Relaxed structures: P63mc CdS(10-10) on Fd-3m Ge(100)

3 cells of CdS(10-10) on 5 of Ge(100), with [1-210] along [011]; the film is strained by −1.4% and −3.6% in the plane and +3.1% along its normal. The learned potential PET-MAD placed the film on the substrate, for up to three pairs of terminations. DFT then relaxed up to 6 Å on each side of the interface, with the rest of the substrate held and the rest of the film rigid, and the same atoms of each slab alone.

The interface (36 Cd, 80 Ge, 10 H and 36 S atoms), relaxed in r2SCAN+rVV10:
162
Lattice="4.0008 0 0 0 20.004 0 0 0 57.6" pbc="T T F"
H 1.194 2.016 6.658
H 2.812 2.007 6.663
H 1.194 6.016 6.658
H 2.812 6.008 6.663
H 1.194 10.017 6.658
H 2.812 10.009 6.663
H 1.194 14.018 6.658
H 2.812 14.01 6.663
H 1.194 18.019 6.658
H 2.812 18.011 6.663
Ge 0.005 2.009 7.602
Ge 0.005 6.01 7.602
Ge 0.005 10.011 7.602
Ge 0.005 14.011 7.602
Ge 0.005 18.012 7.602
Ge 0.003 0.008 8.98
Ge 0.003 4.009 8.98
Ge 0.003 8.01 8.98
Ge 0.003 12.011 8.98
Ge 0.003 16.012 8.98
Ge 2.004 0.005 10.389
Ge 2.004 4.005 10.389
Ge 2.004 8.006 10.389
Ge 2.004 12.007 10.389
Ge 2.004 16.008 10.389
Ge 2.001 2.005 11.81
Ge 2.001 6.005 11.81
Ge 2.001 10.006 11.81
Ge 2.001 14.007 11.81
Ge 2.001 18.008 11.81
Ge 0 2 13.226
Ge 0 6.001 13.226
Ge 0 10.002 13.226
Ge 0 14.003 13.226
Ge 0 18.004 13.226
Ge 0 0 14.641
Ge 0 4.001 14.641
Ge 0 8.002 14.641
Ge 0 12.002 14.641
Ge 0 16.003 14.641
Ge 2 0 16.055
Ge 2 4.001 16.055
Ge 2 8.002 16.055
Ge 2 12.002 16.055
Ge 2 16.003 16.055
Ge 2 2 17.47
Ge 2 6.001 17.47
Ge 2 10.002 17.47
Ge 2 14.003 17.47
Ge 2 18.004 17.47
Ge 0 2 18.884
Ge 0 6.001 18.884
Ge 0 10.002 18.884
Ge 0 14.003 18.884
Ge 0 18.004 18.884
Ge 0 0 20.299
Ge 0 4.001 20.299
Ge 0 8.002 20.299
Ge 0 12.002 20.299
Ge 0 16.003 20.299
Ge 2 0 21.713
Ge 2 4.001 21.713
Ge 2 8.002 21.713
Ge 2 12.002 21.713
Ge 2 16.003 21.713
Ge 2 2 23.128
Ge 2 6.001 23.128
Ge 2 10.002 23.128
Ge 2 14.003 23.128
Ge 2 18.004 23.128
Ge 0.002 10.026 24.519
Ge 4 14 24.533
Ge 3.999 17.999 24.544
Ge 0 1.997 24.575
Ge 0.002 5.997 24.561
Ge 0.017 8.054 25.925
Ge 0.011 12.004 25.948
Ge 3.982 15.996 25.949
Ge 0.002 4.001 26.012
Ge 0.002 19.965 25.993
Ge 2.02 7.991 27.336
Ge 2.001 0.061 27.432
Ge 2.014 12.111 27.36
Ge 1.977 15.913 27.364
Ge 2.004 4.002 27.456
Ge 2.043 10.062 28.721
Ge 2.035 6.079 28.813
Ge 2.013 17.937 28.754
Ge 2.006 1.99 28.923
Ge 2.021 14.011 28.898
S 0.03 10.221 30.052
S 3.921 17.584 30.079
Cd 0.054 6.69 30.566
Cd 0.046 13.344 30.663
Cd 0.018 1.533 30.791
S 0.118 4.083 31.317
Cd 2.176 10.22 32.128
S 2.07 0.402 32.186
S 2.082 7.468 32.161
S 2.069 12.867 32.264
Cd 2.696 18.018 32.323
Cd 2.112 4.683 32.592
S 2.31 16.723 34.442
Cd 2.276 14.071 34.5
Cd 2.276 0.927 34.623
S 2.272 3.446 34.747
Cd 2.279 7.592 34.692
S 2.282 10.104 34.675
Cd 0.274 4.247 35.914
Cd 0.274 10.915 35.914
Cd 0.274 17.583 35.914
S 0.273 0.119 35.952
S 0.273 6.787 35.952
S 0.273 13.455 35.952
Cd 0.274 0.911 38.349
S 0.275 3.45 38.312
Cd 0.274 7.579 38.349
S 0.275 10.118 38.312
Cd 0.274 14.247 38.349
S 0.275 16.786 38.312
Cd 2.274 4.247 39.619
Cd 2.274 10.915 39.619
Cd 2.274 17.583 39.619
S 2.274 0.119 39.657
S 2.274 6.787 39.657
S 2.274 13.455 39.657
S 2.275 3.45 42.017
S 2.275 10.118 42.017
S 2.275 16.786 42.017
Cd 2.274 0.911 42.054
Cd 2.274 7.579 42.054
Cd 2.274 14.247 42.054
Cd 0.274 4.247 43.324
Cd 0.274 10.915 43.324
Cd 0.274 17.583 43.324
S 0.273 0.119 43.362
S 0.273 6.787 43.362
S 0.273 13.455 43.362
S 0.275 3.45 45.722
S 0.275 10.118 45.722
S 0.275 16.786 45.722
Cd 0.274 0.911 45.759
Cd 0.274 7.579 45.759
Cd 0.274 14.247 45.759
Cd 2.275 4.324 46.949
Cd 2.275 10.992 46.949
Cd 2.275 17.66 46.949
S 2.275 0.176 47.112
S 2.275 6.844 47.112
S 2.275 13.512 47.112
S 2.277 3.513 49.358
S 2.277 10.181 49.358
S 2.277 16.849 49.358
Cd 2.279 0.956 49.586
Cd 2.279 7.624 49.586
Cd 2.279 14.292 49.586
Cd 0.275 4.757 50.11
Cd 0.275 11.425 50.11
Cd 0.275 18.093 50.11
S 0.278 0.331 50.948
S 0.278 6.999 50.948
S 0.278 13.667 50.948

The strained slab of P63mc CdS(10-10) alone (36 Cd and 36 S atoms), relaxed in r2SCAN+rVV10:
72
Lattice="4.0008 0 0 0 20.004 0 0 0 33.6" pbc="T T F"
S 0.286 3.679 6.69
S 0.285 10.347 6.691
S 0.285 17.015 6.693
Cd 0.283 1.436 7.526
Cd 0.284 8.104 7.526
Cd 0.281 14.771 7.527
Cd 2.287 4.304 8.047
Cd 2.285 10.972 8.048
Cd 2.287 17.64 8.049
S 2.284 0.192 8.282
S 2.284 6.859 8.282
S 2.283 13.527 8.283
S 2.282 3.523 10.521
S 2.282 10.191 10.521
S 2.282 16.858 10.522
Cd 2.281 1.004 10.687
Cd 2.281 7.672 10.687
Cd 2.281 14.34 10.688
S 0.281 0.13 11.914
Cd 0.281 4.257 11.876
S 0.281 6.798 11.914
Cd 0.281 10.925 11.876
S 0.281 13.466 11.914
Cd 0.281 17.593 11.876
Cd 0.281 0.922 14.311
S 0.282 3.46 14.274
Cd 0.281 7.59 14.311
S 0.282 10.128 14.274
Cd 0.281 14.258 14.311
S 0.282 16.796 14.274
S 2.281 0.13 15.618
Cd 2.282 4.257 15.581
S 2.281 6.798 15.618
Cd 2.282 10.925 15.581
S 2.281 13.466 15.618
Cd 2.282 17.593 15.581
Cd 2.282 0.922 18.016
S 2.283 3.46 17.979
Cd 2.282 7.59 18.016
S 2.283 10.128 17.979
Cd 2.282 14.258 18.016
S 2.283 16.796 17.979
S 0.281 0.13 19.323
Cd 0.281 4.257 19.286
S 0.281 6.798 19.323
Cd 0.281 10.925 19.286
S 0.281 13.466 19.323
Cd 0.281 17.593 19.286
Cd 0.281 0.922 21.721
S 0.282 3.46 21.683
Cd 0.281 7.59 21.721
S 0.282 10.128 21.683
Cd 0.281 14.258 21.721
S 0.282 16.796 21.683
Cd 2.283 4.334 22.91
Cd 2.283 11.002 22.91
Cd 2.283 17.67 22.91
S 2.282 0.186 23.073
S 2.282 6.854 23.073
S 2.282 13.522 23.073
S 2.284 3.523 25.319
S 2.284 10.191 25.319
S 2.284 16.86 25.319
Cd 2.286 0.967 25.548
Cd 2.286 7.634 25.548
Cd 2.286 14.303 25.548
Cd 0.283 4.767 26.072
Cd 0.283 11.435 26.072
Cd 0.283 18.103 26.072
S 0.285 0.341 26.91
S 0.285 7.009 26.91
S 0.285 13.677 26.91
